Relaxed surfaces of ReW4Si10 (I4/m)

Miller indices refer to the conventional cell with roughly a = 7.2 Å, c = 7.8 Å. A slab's termination, or an adsorbate's site, needn't be the most stable one. Unless it was free, the lattice is the bulk crystal's, which may come from another functional.

A (310) slab (4 Re, 40 Si and 16 W atoms), relaxed in r2SCAN:
60
Lattice="7.787 0 0 -3.8935 11.3288 0 0 0 21.555" pbc="T T F"
Si 2.648 0.042 7.314
Si 5.139 0.042 7.314
Si 1.271 2.262 7.318
Si 6.516 2.262 7.318
Si 2.653 4.496 7.338
Si 5.134 4.496 7.338
Si -1.252 6.801 7.306
Si 1.252 6.801 7.306
Si -2.648 9.055 7.352
Si 2.648 9.055 7.352
W 0 4.52 7.501
W 3.893 6.789 7.51
W 0 9.09 7.485
W 3.893 11.317 7.496
Re 3.893 2.27 7.605
Si -1.298 4.531 9.624
Si 1.298 4.531 9.624
W 0 6.806 9.648
Si 2.6 6.799 9.631
Si 5.187 6.799 9.631
Si -1.298 9.062 9.615
Si 1.298 9.062 9.615
Si -2.602 11.325 9.617
Si 2.602 11.325 9.617
W 0 2.263 9.658
Si 2.592 2.269 9.655
Si 5.195 2.269 9.655
W 3.893 4.546 9.691
Re 3.893 9.06 9.692
W 0 11.312 9.662
W 0 0.003 11.897
Si 1.291 2.269 11.938
W 3.893 2.283 11.893
Si 6.496 2.269 11.938
Re 0 4.535 11.863
Si 2.595 4.533 11.94
Si 5.192 4.533 11.94
Si -1.294 6.796 11.924
Si 1.294 6.796 11.924
W 3.893 6.789 11.907
W 0 9.049 11.863
Si -2.595 9.063 11.931
Si 2.595 9.063 11.931
Si -1.302 11.326 11.9
Si 1.302 11.326 11.9
W 0 6.806 14.045
Re 0 11.324 13.95
W 0 2.278 14.059
W 3.893 4.504 14.07
W 3.893 9.074 14.054
Si 1.271 0.004 14.237
Si 6.516 0.004 14.237
Si 2.648 2.224 14.241
Si 5.139 2.224 14.241
Si -1.245 4.539 14.203
Si 1.245 4.539 14.203
Si 2.642 6.794 14.249
Si 5.145 6.794 14.249
Si -1.241 9.099 14.217
Si 1.241 9.099 14.217

A (310) slab with H added as an adsorbate (1 H, 4 Re, 40 Si and 16 W atoms), relaxed in r2SCAN with the first 30 atoms held:
61
Lattice="7.787 0 0 -3.8935 11.3288 0 0 0 21.555" pbc="T T F"
Si 2.648 0.042 6.064
Si 5.139 0.042 6.064
Si 1.271 2.262 6.068
Si 6.516 2.262 6.068
Si 2.653 4.496 6.088
Si 5.134 4.496 6.088
Si -1.252 6.801 6.056
Si 1.252 6.801 6.056
Si -2.648 9.055 6.102
Si 2.648 9.055 6.102
W 0 9.09 6.235
W 3.893 11.317 6.246
W 0 4.52 6.251
W 3.893 6.789 6.26
Re 3.893 2.27 6.355
W 0 2.263 8.408
Si 2.592 2.269 8.405
Si 5.195 2.269 8.405
Si -1.298 4.531 8.374
Si 1.298 4.531 8.374
W 3.893 4.546 8.441
W 0 6.806 8.398
Si 2.6 6.799 8.381
Si 5.187 6.799 8.381
Si -1.298 9.062 8.365
Si 1.298 9.062 8.365
Re 3.893 9.06 8.442
Si -2.602 11.325 8.367
W 0 11.312 8.412
Si 2.602 11.325 8.367
W -0.001 0.003 10.639
Re -0.001 4.533 10.609
W -0.001 9.063 10.633
Si 1.289 2.268 10.693
W 3.893 2.268 10.659
Si 6.496 2.268 10.693
Si 2.596 4.53 10.687
Si 5.189 4.53 10.688
Si -1.294 6.797 10.673
Si 1.291 6.797 10.673
W 3.892 6.79 10.651
Si -2.597 9.064 10.684
Si 2.595 9.064 10.683
Si -1.315 11.326 10.65
Si 1.312 11.327 10.651
W -0.002 2.287 12.817
W 3.892 4.498 12.817
W -0.002 6.815 12.795
W 3.892 9.064 12.811
Re -0.003 11.325 12.75
Si -1.251 4.542 12.946
Si 1.248 4.542 12.945
Si 1.265 0.004 12.982
Si 6.518 0.004 12.982
Si 2.644 2.241 12.995
Si 5.139 2.241 12.995
Si 2.637 6.791 12.99
Si 5.147 6.791 12.99
Si -1.244 9.082 12.978
Si 1.24 9.082 12.978
H -0.004 11.316 14.443

A (310) slab with H added as an adsorbate (1 H, 4 Re, 40 Si and 16 W atoms), relaxed in r2SCAN with the first 30 atoms held:
61
Lattice="7.787 0 0 -3.8935 11.3288 0 0 0 21.555" pbc="T T F"
Si 2.648 0.042 6.064
Si 5.139 0.042 6.064
Si 1.271 2.262 6.068
Si 6.516 2.262 6.068
Si 2.653 4.496 6.088
Si 5.134 4.496 6.088
Si -1.252 6.801 6.056
Si 1.252 6.801 6.056
Si -2.648 9.055 6.102
Si 2.648 9.055 6.102
W 0 9.09 6.235
W 3.893 11.317 6.246
W 0 4.52 6.251
W 3.893 6.789 6.26
Re 3.893 2.27 6.355
W 0 2.263 8.408
Si 2.592 2.269 8.405
Si 5.195 2.269 8.405
Si -1.298 4.531 8.374
Si 1.298 4.531 8.374
W 3.893 4.546 8.441
W 0 6.806 8.398
Si 2.6 6.799 8.381
Si 5.187 6.799 8.381
Si -1.298 9.062 8.365
Si 1.298 9.062 8.365
Re 3.893 9.06 8.442
Si -2.602 11.325 8.367
W 0 11.312 8.412
Si 2.602 11.325 8.367
W 3.893 2.28 10.638
Re -0.001 4.537 10.611
W -0.001 9.048 10.608
Si 1.291 2.268 10.687
Si 6.495 2.268 10.686
Si 2.593 4.533 10.685
Si 5.192 4.533 10.685
Si -1.295 6.797 10.677
Si 1.293 6.797 10.676
W 3.893 6.796 10.665
Si -2.591 9.063 10.688
Si 2.589 9.062 10.688
Si -1.304 11.323 10.652
Si 1.301 11.324 10.653
W 3.892 11.322 10.658
Re -0.003 11.327 12.703
W -0.002 2.276 12.804
W 3.891 4.505 12.811
W 0 6.81 12.797
Si 1.246 4.542 12.949
W 3.892 9.07 12.873
Si 1.262 0.015 12.995
Si 6.521 0.015 12.993
Si 2.645 2.226 12.989
Si 5.139 2.226 12.988
Si -1.249 4.542 12.95
Si 2.647 6.774 13.003
Si 5.137 6.774 13.006
Si -1.243 9.102 12.962
Si 1.239 9.103 12.959
H 3.915 9.057 14.617

A (310) slab with Cl added as an adsorbate (1 Cl, 4 Re, 40 Si and 16 W atoms), relaxed in r2SCAN with the first 30 atoms held:
61
Lattice="7.787 0 0 -3.8935 11.3288 0 0 0 21.555" pbc="T T F"
Si 2.648 0.042 6.064
Si 5.139 0.042 6.064
Si 1.271 2.262 6.068
Si 6.516 2.262 6.068
Si 2.653 4.496 6.088
Si 5.134 4.496 6.088
Si -1.252 6.801 6.056
Si 1.252 6.801 6.056
Si -2.648 9.055 6.102
Si 2.648 9.055 6.102
W 0 9.09 6.235
W 3.893 11.317 6.246
W 0 4.52 6.251
W 3.893 6.789 6.26
Re 3.893 2.27 6.355
W 0 2.263 8.408
Si 2.592 2.269 8.405
Si 5.195 2.269 8.405
Si -1.298 4.531 8.374
Si 1.298 4.531 8.374
W 3.893 4.546 8.441
W 0 6.806 8.398
Si 2.6 6.799 8.381
Si 5.187 6.799 8.381
Si -1.298 9.062 8.365
Si 1.298 9.062 8.365
Re 3.893 9.06 8.442
Si -2.602 11.325 8.367
W 0 11.312 8.412
Si 2.602 11.325 8.367
W 0.001 0.011 10.639
Re 0.001 4.533 10.627
W 0.001 9.047 10.612
Si -1.3 11.323 10.643
Si 1.302 11.323 10.642
Si 1.293 2.267 10.68
W 3.895 2.3 10.657
Si 6.496 2.267 10.68
Si 2.605 4.532 10.715
Si 5.184 4.532 10.714
Si -1.293 6.8 10.668
Si 1.295 6.8 10.668
W 3.894 6.774 10.674
Si -2.595 9.067 10.67
Si 2.598 9.067 10.671
Re 0.002 11.314 12.691
W 0.002 2.278 12.802
W 0.002 6.801 12.789
W 3.895 9.091 12.789
Si -1.222 4.543 12.932
Si 1.227 4.543 12.933
Si 2.643 2.169 12.963
Si 5.147 2.168 12.963
W 3.896 4.511 12.99
Si 2.637 6.864 12.983
Si 5.153 6.865 12.983
Si -1.243 9.095 12.971
Si 1.246 9.095 12.971
Si -2.618 11.325 12.982
Si 2.621 11.325 12.982
Cl 3.897 4.502 15.363

A (310) slab with Cl added as an adsorbate (1 Cl, 4 Re, 40 Si and 16 W atoms), relaxed in r2SCAN with the first 30 atoms held:
61
Lattice="7.787 0 0 -3.8935 11.3288 0 0 0 21.555" pbc="T T F"
Si 2.648 0.042 6.064
Si 5.139 0.042 6.064
Si 1.271 2.262 6.068
Si 6.516 2.262 6.068
Si 2.653 4.496 6.088
Si 5.134 4.496 6.088
Si -1.252 6.801 6.056
Si 1.252 6.801 6.056
Si -2.648 9.055 6.102
Si 2.648 9.055 6.102
W 0 9.09 6.235
W 3.893 11.317 6.246
W 0 4.52 6.251
W 3.893 6.789 6.26
Re 3.893 2.27 6.355
W 0 2.263 8.408
Si 2.592 2.269 8.405
Si 5.195 2.269 8.405
Si -1.298 4.531 8.374
Si 1.298 4.531 8.374
W 3.893 4.546 8.441
W 0 6.806 8.398
Si 2.6 6.799 8.381
Si 5.187 6.799 8.381
Si -1.298 9.062 8.365
Si 1.298 9.062 8.365
Re 3.893 9.06 8.442
Si -2.602 11.325 8.367
W 0 11.312 8.412
Si 2.602 11.325 8.367
W 0 0.002 10.646
Re 0 4.53 10.611
W 0 9.066 10.63
Si 1.29 2.267 10.689
W 3.893 2.265 10.657
Si 6.496 2.267 10.688
Si 2.597 4.531 10.683
Si 5.189 4.531 10.683
Si -1.292 6.797 10.669
Si 1.291 6.797 10.669
W 3.893 6.792 10.651
Si -2.596 9.063 10.681
Si 2.595 9.063 10.68
Si -1.303 11.326 10.663
Si 1.302 11.326 10.664
W -0.002 2.287 12.812
W 3.892 4.505 12.814
W -0.001 6.807 12.792
W 3.892 9.063 12.809
Re -0.002 11.324 12.768
Si -1.255 4.539 12.944
Si 1.252 4.539 12.944
Si 1.257 0.004 12.971
Si 6.527 0.004 12.971
Si 2.637 2.264 12.974
Si 5.148 2.265 12.974
Si 2.633 6.792 12.983
Si 5.152 6.792 12.983
Si -1.25 9.059 12.956
Si 1.247 9.059 12.955
Cl 0.004 11.311 15.243

A (310) slab (4 Re, 40 Si and 16 W atoms), relaxed in HSE06+D4 with the first 30 atoms held:
60
Lattice="7.787 0 0 -3.8935 11.3288 0 0 0 21.555" pbc="T T F"
Si 2.648 0.042 6.064
Si 5.139 0.042 6.064
Si 1.271 2.262 6.068
Si 6.516 2.262 6.068
Si 2.653 4.496 6.088
Si 5.134 4.496 6.088
Si -1.252 6.801 6.056
Si 1.252 6.801 6.056
Si -2.648 9.055 6.102
Si 2.648 9.055 6.102
W 0 9.09 6.235
W 3.893 11.317 6.246
W 0 4.52 6.251
W 3.893 6.789 6.26
Re 3.893 2.27 6.355
W 0 2.263 8.408
Si 2.592 2.269 8.405
Si 5.195 2.269 8.405
Si -1.298 4.531 8.374
Si 1.298 4.531 8.374
W 3.893 4.546 8.441
W 0 6.806 8.398
Si 2.6 6.799 8.381
Si 5.187 6.799 8.381
Si -1.298 9.062 8.365
Si 1.298 9.062 8.365
Re 3.893 9.06 8.442
Si -2.602 11.325 8.367
W 0 11.312 8.412
Si 2.602 11.325 8.367
W 0 0.003 10.619
W 3.893 2.284 10.614
Re 0 4.535 10.583
Si -1.293 6.798 10.644
Si 1.293 6.798 10.644
W 3.893 6.791 10.629
W 0 9.049 10.582
Si -2.597 9.063 10.647
Si 2.597 9.063 10.647
Si -1.299 11.326 10.622
Si 1.299 11.326 10.622
Si 1.29 2.27 10.655
Si 6.497 2.27 10.655
Si 2.598 4.533 10.654
Si 5.189 4.533 10.654
W 0 6.799 12.749
Re 0 11.324 12.658
W 0 2.28 12.76
W 3.893 4.507 12.773
W 3.893 9.078 12.758
Si 1.27 0.006 12.919
Si 6.517 0.006 12.919
Si 2.65 2.226 12.928
Si 5.137 2.226 12.928
Si -1.245 4.537 12.886
Si 1.245 4.537 12.886
Si 2.643 6.798 12.936
Si 5.144 6.798 12.936
Si -1.24 9.095 12.896
Si 1.24 9.095 12.896

A (310) slab with H added as an adsorbate (1 H, 4 Re, 40 Si and 16 W atoms), relaxed in HSE06+D4 with the first 30 atoms held:
61
Lattice="7.787 0 0 -3.8935 11.3288 0 0 0 21.555" pbc="T T F"
Si 2.648 0.042 6.064
Si 5.139 0.042 6.064
Si 1.271 2.262 6.068
Si 6.516 2.262 6.068
Si 2.653 4.496 6.088
Si 5.134 4.496 6.088
Si -1.252 6.801 6.056
Si 1.252 6.801 6.056
Si -2.648 9.055 6.102
Si 2.648 9.055 6.102
W 0 9.09 6.235
W 3.893 11.317 6.246
W 0 4.52 6.251
W 3.893 6.789 6.26
Re 3.893 2.27 6.355
W 0 2.263 8.408
Si 2.592 2.269 8.405
Si 5.195 2.269 8.405
Si -1.298 4.531 8.374
Si 1.298 4.531 8.374
W 3.893 4.546 8.441
W 0 6.806 8.398
Si 2.6 6.799 8.381
Si 5.187 6.799 8.381
Si -1.298 9.062 8.365
Si 1.298 9.062 8.365
Re 3.893 9.06 8.442
Si -2.602 11.325 8.367
W 0 11.312 8.412
Si 2.602 11.325 8.367
W -0.001 0.002 10.612
W 3.893 2.27 10.628
Re -0.001 4.535 10.582
Si -1.293 6.798 10.643
Si 1.29 6.798 10.644
W 3.892 6.791 10.623
W -0.001 9.059 10.603
Si -1.314 11.326 10.619
Si 1.312 11.326 10.621
Si 1.287 2.268 10.662
Si 6.497 2.269 10.66
Si 2.599 4.529 10.654
Si 5.185 4.53 10.655
Si -2.599 9.063 10.653
Si 2.597 9.063 10.651
Re -0.003 11.325 12.696
W -0.003 2.291 12.77
W 3.89 4.497 12.774
W -0.003 6.811 12.751
W 3.89 9.065 12.765
Si 1.263 0.004 12.924
Si 6.519 0.004 12.925
Si 2.651 2.237 12.939
Si 5.132 2.236 12.939
Si -1.248 4.541 12.886
Si 1.244 4.541 12.886
Si 2.641 6.793 12.932
Si 5.141 6.793 12.932
Si -1.238 9.084 12.92
Si 1.234 9.085 12.919
H -0.002 11.306 14.387

A (310) slab with Cl added as an adsorbate (1 Cl, 4 Re, 40 Si and 16 W atoms), relaxed in HSE06+D4 with the first 30 atoms held:
61
Lattice="7.787 0 0 -3.8935 11.3288 0 0 0 21.555" pbc="T T F"
Si 2.648 0.042 6.064
Si 5.139 0.042 6.064
Si 1.271 2.262 6.068
Si 6.516 2.262 6.068
Si 2.653 4.496 6.088
Si 5.134 4.496 6.088
Si -1.252 6.801 6.056
Si 1.252 6.801 6.056
Si -2.648 9.055 6.102
Si 2.648 9.055 6.102
W 0 9.09 6.235
W 3.893 11.317 6.246
W 0 4.52 6.251
W 3.893 6.789 6.26
Re 3.893 2.27 6.355
W 0 2.263 8.408
Si 2.592 2.269 8.405
Si 5.195 2.269 8.405
Si -1.298 4.531 8.374
Si 1.298 4.531 8.374
W 3.893 4.546 8.441
W 0 6.806 8.398
Si 2.6 6.799 8.381
Si 5.187 6.799 8.381
Si -1.298 9.062 8.365
Si 1.298 9.062 8.365
Re 3.893 9.06 8.442
Si -2.602 11.325 8.367
W 0 11.312 8.412
Si 2.602 11.325 8.367
W -0.001 0.009 10.612
Si 1.289 2.269 10.649
W 3.892 2.297 10.624
Si 6.496 2.269 10.648
Re -0.001 4.534 10.59
Si -1.295 6.8 10.638
Si 1.293 6.8 10.639
W 3.892 6.782 10.64
W -0.001 9.046 10.581
Si -2.599 9.067 10.642
Si 2.597 9.067 10.641
Si -1.3 11.322 10.615
Si 1.297 11.322 10.616
Si 2.601 4.533 10.673
Si 5.183 4.533 10.674
Re -0.003 11.318 12.649
W -0.003 6.792 12.739
W 3.891 9.09 12.745
W -0.003 2.278 12.753
Si 1.276 -0.001 12.912
Si 6.507 -0.001 12.912
Si 2.639 2.181 12.904
Si 5.144 2.18 12.904
Si -1.234 4.538 12.88
Si 1.229 4.538 12.879
W 3.889 4.515 12.898
Si 2.632 6.853 12.925
Si 5.151 6.853 12.925
Si -1.245 9.09 12.903
Si 1.241 9.091 12.903
Cl 3.892 4.495 15.276
